Relaxed surfaces of ThIr2As (Cmcm)

Miller indices refer to the conventional cell with roughly a = 4.1 Å, b = 18.3 Å, c = 4.1 Å. A slab's termination, or an adsorbate's site, needn't be the most stable one. Unless it was free, the lattice is the bulk crystal's, which may come from another functional.

A (131) slab with C added as an adsorbate (6 As, 1 C, 12 Ir and 6 Th atoms), relaxed in RPBE with the first 13 atoms held:
25
Lattice="5.7971 0 0 1.5037 10.3967 0 0 0 22.304" pbc="T T F"
As 5.048 5.423 6.227
Ir 6.695 9.683 7.241
Th 2.153 6.594 7.323
Ir 0.604 3.738 7.392
Ir 3.634 3.737 7.356
Ir 5.146 7.557 7.53
Th 2.079 0.315 7.572
As 5.018 1.665 7.836
As 2.127 4.058 9.208
Ir 3.635 8.472 9.502
Th 5.013 5.396 9.725
Ir 0.631 2.147 9.908
Ir 3.59 2.189 9.896
Th 6.527 9.228 10.051
Ir 2.189 6.199 10.31
As 2.108 0.287 10.576
As 4.747 2.948 12.073
Th 1.809 3.479 12.335
Ir 0.503 0.616 12.352
Ir 3.648 0.626 12.368
Ir 4.304 5.451 12.528
C 2.434 5.973 12.643
Ir 6.528 6.862 12.564
Th 3.569 8.384 12.615
As 6.425 9.194 13.523

A (131) slab (6 As, 12 Ir and 6 Th atoms), relaxed in RPBE with the first 13 atoms held:
24
Lattice="5.7971 0 0 1.5037 10.3967 0 0 0 22.304" pbc="T T F"
As 5.048 5.423 6.227
Ir 6.695 9.683 7.241
Th 2.153 6.594 7.323
Ir 0.604 3.738 7.392
Ir 3.634 3.737 7.356
Ir 5.146 7.557 7.53
Th 2.079 0.315 7.572
As 5.018 1.665 7.836
As 2.127 4.058 9.208
Ir 3.635 8.472 9.502
Th 5.013 5.396 9.725
Ir 0.631 2.147 9.908
Ir 3.59 2.189 9.896
Th 6.508 9.339 10.079
Ir 2.089 6.261 10.3
As 2.095 0.28 10.596
As 5.007 2.682 11.966
Th 2.153 4.021 12.233
Ir 6.377 7.175 12.268
Ir 0.585 0.598 12.446
Ir 3.62 0.612 12.41
Th 3.568 8.14 12.481
Ir 4.81 5.062 12.57
As 6.466 9.31 13.572
